Relaxed structures: I41/amd Sn(100) on Fdd2 Y3Ge5(011)

7 cells of Sn(100) on 2 of Y3Ge5(011), with [010] along [100]; the film is strained by −1.0% and −1.6% in the plane and +0.9% along its normal. The learned potential PET-MAD placed the film on the substrate, for up to three pairs of terminations. DFT then relaxed up to 6 Å on each side of the interface, with the rest of the substrate held and the rest of the film rigid, and the same atoms of each slab alone.

The interface (Ge60Sn56Y36), relaxed in r2SCAN+rVV10:
152
Lattice="5.7444 0 0 0 22.0704 0 0 0 40.32" pbc="T T F"
Ge 4.415 0.199 6.919
Ge 5.626 5.717 6.912
Ge 4.415 11.234 6.919
Ge 5.626 16.753 6.912
Y 4.489 3.05 8.04
Y 5.559 8.567 8.042
Y 4.489 14.086 8.04
Y 5.559 19.602 8.042
Ge 1.609 2.432 8.556
Ge 2.696 7.954 8.563
Ge 1.609 13.467 8.556
Ge 2.696 18.989 8.563
Ge 0.122 0.423 8.789
Ge 4.18 5.94 8.785
Ge 0.122 11.459 8.789
Ge 4.18 16.976 8.785
Y 1.422 5.293 9.632
Y 2.883 10.812 9.633
Y 1.422 16.328 9.632
Y 2.883 21.848 9.633
Ge 2.902 2.794 10.678
Ge 1.398 8.312 10.68
Ge 2.902 13.83 10.678
Ge 1.398 19.348 10.68
Ge 4.626 4.711 10.997
Ge 5.42 10.233 11.004
Ge 4.626 15.746 10.997
Ge 5.42 21.268 11.004
Y 0.109 2.056 11.485
Y 4.196 7.572 11.479
Y 0.109 13.092 11.485
Y 4.196 18.607 11.479
Ge 3.219 0.924 12.356
Ge 1.09 6.442 12.356
Ge 3.219 11.959 12.356
Ge 1.09 17.477 12.356
Y 2.872 4.246 13.33
Y 1.436 9.763 13.33
Y 2.872 15.281 13.33
Y 1.436 20.798 13.33
Ge 0 3.758 13.947
Ge 4.308 9.275 13.947
Ge 0 14.793 13.947
Ge 4.308 20.31 13.947
Ge 1.441 1.669 14.149
Ge 2.867 7.186 14.149
Ge 1.441 12.704 14.149
Ge 2.867 18.221 14.149
Y 4.387 1.061 15.045
Y 5.665 6.579 15.045
Y 4.387 12.096 15.045
Y 5.665 17.614 15.045
Ge 4.303 4.043 16.027
Ge 0.005 9.56 16.027
Ge 4.303 15.078 16.027
Ge 0.005 20.596 16.027
Ge 1.782 0.442 16.338
Ge 2.526 5.959 16.338
Ge 1.782 11.477 16.338
Ge 2.526 16.995 16.338
Y 1.357 3.311 16.824
Y 2.951 8.829 16.824
Y 1.357 14.346 16.824
Y 2.951 19.864 16.824
Ge 0.319 7.725 17.733
Ge 3.966 13.234 17.729
Ge 4.004 2.223 17.769
Ge 0.343 18.758 17.758
Y 4.279 5.503 18.699
Y 5.733 11.005 18.669
Y 4.296 16.526 18.683
Y 0.073 22.061 18.724
Ge 1.408 5.078 19.275
Ge 2.845 10.586 19.265
Ge 1.42 16.105 19.269
Ge 2.969 21.621 19.275
Ge 0.071 2.941 19.528
Ge 4.219 8.448 19.451
Ge 0.056 13.935 19.459
Ge 4.289 19.459 19.533
Y 1.368 7.801 20.495
Y 2.874 13.284 20.476
Y 2.953 2.297 20.598
Y 1.456 18.814 20.55
Ge 2.711 5.164 21.504
Ge 1.487 10.615 21.494
Ge 2.727 16.096 21.47
Ge 1.745 21.665 21.479
Ge 4.23 7.175 21.594
Ge 5.707 12.609 21.583
Ge 0.134 1.58 21.678
Ge 4.34 18.072 21.67
Y 5.612 4.623 22.115
Y 4.306 10.07 22.069
Y 5.654 15.463 22.072
Y 4.582 21.032 22.129
Sn 3.665 2.564 24.146
Sn 0.804 6.912 24.371
Sn 0.768 19.586 24.389
Sn 0.777 10.124 24.485
Sn 3.506 11.996 24.485
Sn 0.764 13.36 24.524
Sn 3.645 18.438 24.517
Sn 0.469 0.601 24.631
Sn 3.655 5.617 24.608
Sn 3.624 15.104 24.555
Sn 3.49 8.628 24.672
Sn 0.993 16.573 24.707
Sn 0.933 3.615 24.804
Sn 3.233 21.6 24.835
Sn 3.575 2.171 27.325
Sn 0.724 7.279 27.378
Sn 3.578 11.611 27.43
Sn 0.716 19.893 27.4
Sn 3.637 5.287 27.535
Sn 0.692 10.43 27.485
Sn 0.772 13.608 27.492
Sn 3.672 14.764 27.504
Sn 3.651 17.917 27.535
Sn 0.666 0.983 27.573
Sn 0.736 4.176 27.595
Sn 3.596 8.454 27.552
Sn 0.768 16.758 27.557
Sn 3.614 21.006 27.606
Sn 0.73 0.439 30.507
Sn 3.605 2.682 30.51
Sn 0.73 3.592 30.507
Sn 3.605 5.835 30.51
Sn 0.73 6.745 30.507
Sn 3.605 8.988 30.51
Sn 0.73 9.898 30.507
Sn 3.605 12.141 30.51
Sn 0.73 13.05 30.507
Sn 3.605 15.294 30.51
Sn 0.73 16.203 30.507
Sn 3.605 18.447 30.51
Sn 0.73 19.356 30.507
Sn 3.605 21.6 30.51
Sn 0.729 1.028 33.451
Sn 3.601 2.159 33.467
Sn 0.729 4.181 33.451
Sn 3.601 5.312 33.467
Sn 0.729 7.334 33.451
Sn 3.601 8.465 33.467
Sn 0.729 10.487 33.451
Sn 3.601 11.618 33.467
Sn 0.729 13.64 33.451
Sn 3.601 14.771 33.467
Sn 0.729 16.793 33.451
Sn 3.601 17.924 33.467
Sn 0.729 19.946 33.451
Sn 3.601 21.077 33.467

The strained slab of I41/amd Sn(100) alone (Sn56), relaxed in r2SCAN+rVV10:
56
Lattice="5.7444 0 0 0 22.0704 0 0 0 22.4" pbc="T T F"
Sn 0.744 0.974 6.719
Sn 3.616 2.137 6.734
Sn 0.744 4.127 6.719
Sn 3.616 5.289 6.737
Sn 0.743 7.279 6.718
Sn 3.615 8.442 6.735
Sn 0.743 10.433 6.719
Sn 3.615 11.595 6.735
Sn 0.742 13.586 6.719
Sn 3.614 14.748 6.735
Sn 0.743 16.738 6.72
Sn 3.615 17.901 6.734
Sn 0.743 19.891 6.719
Sn 3.615 21.054 6.735
Sn 0.743 0.773 9.649
Sn 0.742 3.926 9.649
Sn 0.742 7.079 9.648
Sn 0.742 10.231 9.649
Sn 0.742 13.384 9.649
Sn 0.742 16.537 9.65
Sn 0.742 19.69 9.649
Sn 3.615 2.346 9.661
Sn 3.614 5.499 9.662
Sn 3.614 8.652 9.661
Sn 3.614 11.805 9.661
Sn 3.614 14.958 9.661
Sn 3.614 18.111 9.66
Sn 3.615 21.264 9.661
Sn 0.743 0.431 12.672
Sn 3.618 2.675 12.675
Sn 0.743 3.584 12.672
Sn 3.618 5.828 12.675
Sn 0.743 6.737 12.672
Sn 3.618 8.981 12.675
Sn 0.743 9.89 12.672
Sn 3.618 12.134 12.675
Sn 0.743 13.043 12.672
Sn 3.618 15.287 12.675
Sn 0.743 16.196 12.672
Sn 3.618 18.44 12.675
Sn 0.743 19.349 12.672
Sn 3.618 21.593 12.675
Sn 0.742 1.021 15.617
Sn 3.614 2.152 15.633
Sn 0.742 4.174 15.617
Sn 3.614 5.305 15.633
Sn 0.742 7.327 15.617
Sn 3.614 8.458 15.633
Sn 0.742 10.479 15.617
Sn 3.614 11.611 15.633
Sn 0.742 13.632 15.617
Sn 3.614 14.764 15.633
Sn 0.742 16.785 15.617
Sn 3.614 17.917 15.633
Sn 0.742 19.938 15.617
Sn 3.614 21.07 15.633

The interface (Ge60Sn56Y36), relaxed in r2SCAN+rVV10:
152
Lattice="5.7444 0 0 0 22.0704 0 0 0 40.32" pbc="T T F"
Y 4.387 3.045 7.305
Y 5.662 8.565 7.312
Y 4.387 14.08 7.305
Y 5.662 19.6 7.312
Ge 1.548 2.397 7.51
Ge 2.759 7.914 7.522
Ge 1.548 13.432 7.51
Ge 2.759 18.95 7.522
Ge 5.679 0.406 7.634
Ge 4.374 5.92 7.618
Ge 5.679 11.441 7.634
Ge 4.374 16.955 7.618
Y 1.504 5.318 8.655
Y 2.801 10.834 8.655
Y 1.504 16.354 8.655
Y 2.801 21.869 8.655
Ge 2.805 2.783 9.738
Ge 1.498 8.301 9.741
Ge 2.805 13.818 9.738
Ge 1.498 19.336 9.741
Ge 4.571 4.728 9.9
Ge 5.473 10.251 9.913
Ge 4.571 15.763 9.9
Ge 5.473 21.286 9.913
Y 0.069 2.055 10.518
Y 4.238 7.568 10.513
Y 0.069 13.09 10.518
Y 4.238 18.603 10.513
Ge 3.263 0.849 11.361
Ge 1.051 6.369 11.363
Ge 3.263 11.885 11.361
Ge 1.051 17.404 11.363
Y 2.872 4.246 12.359
Y 1.436 9.763 12.359
Y 2.872 15.281 12.359
Y 1.436 20.798 12.359
Ge 0 3.758 12.976
Ge 4.308 9.275 12.976
Ge 0 14.793 12.976
Ge 4.308 20.31 12.976
Ge 1.441 1.669 13.177
Ge 2.867 7.186 13.177
Ge 1.441 12.704 13.177
Ge 2.867 18.221 13.177
Y 4.387 1.061 14.073
Y 5.665 6.579 14.073
Y 4.387 12.096 14.073
Y 5.665 17.614 14.073
Ge 4.303 4.043 15.055
Ge 0.005 9.56 15.055
Ge 4.303 15.078 15.055
Ge 0.005 20.596 15.055
Ge 1.782 0.442 15.367
Ge 2.526 5.959 15.367
Ge 1.782 11.477 15.367
Ge 2.526 16.995 15.367
Y 1.357 3.311 15.853
Y 2.951 8.829 15.853
Y 1.357 14.346 15.853
Y 2.951 19.864 15.853
Ge 3.962 2.195 16.753
Ge 0.346 7.713 16.753
Ge 3.962 13.231 16.753
Ge 0.346 18.748 16.753
Y 4.315 5.51 17.72
Y 5.74 11.019 17.73
Y 4.319 16.528 17.744
Y 0.001 22.057 17.754
Ge 1.407 4.996 18.303
Ge 2.88 21.588 18.345
Ge 2.872 10.516 18.379
Ge 1.442 16.027 18.354
Ge 5.725 2.909 18.58
Ge 4.327 8.447 18.583
Ge 5.737 13.948 18.574
Ge 4.324 19.474 18.582
Y 1.516 7.826 19.373
Y 2.805 13.325 19.445
Y 2.814 2.337 19.521
Y 1.507 18.848 19.466
Ge 2.828 5.358 20.349
Ge 1.411 10.816 20.488
Ge 2.835 16.321 20.49
Ge 1.518 21.846 20.483
Ge 4.533 18.163 20.73
Ge 5.561 1.649 20.764
Ge 4.568 7.255 20.826
Ge 5.488 12.685 20.799
Y 0.116 15.562 21.234
Y 0.069 4.621 21.262
Y 4.087 10.149 21.32
Y 4.281 21.066 21.287
Ge 0.975 8.793 21.97
Ge 3.17 14.345 22.11
Ge 1.305 19.864 22.138
Ge 3.001 3.594 22.16
Sn 5.211 12.693 23.835
Sn 5.121 6.528 24.049
Sn 4.794 19.185 24.002
Sn 5.197 0.407 24.052
Sn 2.235 5.458 24.066
Sn 2.33 11.638 24.084
Sn 4.548 16.172 24.057
Sn 5.144 3.376 24.19
Sn 2.566 8.541 24.199
Sn 2.348 21.195 24.218
Sn 5.393 9.625 24.264
Sn 1.622 14.865 24.273
Sn 1.908 17.876 24.253
Sn 2.221 2.082 24.36
Sn 5.017 13.164 26.927
Sn 5.076 0.587 27.024
Sn 2.157 4.811 27.012
Sn 5.127 6.887 27.039
Sn 2.27 11.141 27.031
Sn 4.912 16.35 27.045
Sn 5.025 19.503 27.007
Sn 5.019 3.76 27.105
Sn 2.145 14.255 27.132
Sn 2.151 20.549 27.103
Sn 2.199 1.63 27.241
Sn 2.254 7.953 27.151
Sn 5.131 10.078 27.191
Sn 2.048 17.43 27.158
Sn 5.046 0.035 30.087
Sn 2.176 2.278 30.09
Sn 5.046 3.188 30.087
Sn 2.176 5.431 30.09
Sn 5.046 6.341 30.087
Sn 2.176 8.584 30.09
Sn 5.046 9.494 30.087
Sn 2.176 11.737 30.09
Sn 5.046 12.647 30.087
Sn 2.176 14.89 30.09
Sn 5.046 15.799 30.087
Sn 2.176 18.043 30.09
Sn 5.046 18.952 30.087
Sn 2.176 21.196 30.09
Sn 5.045 0.624 33.031
Sn 2.172 1.756 33.047
Sn 5.045 3.777 33.031
Sn 2.172 4.908 33.047
Sn 5.045 6.93 33.031
Sn 2.172 8.061 33.047
Sn 5.045 10.083 33.031
Sn 2.172 11.214 33.047
Sn 5.045 13.236 33.031
Sn 2.172 14.367 33.047
Sn 5.045 16.389 33.031
Sn 2.172 17.52 33.047
Sn 5.045 19.542 33.031
Sn 2.172 20.673 33.047
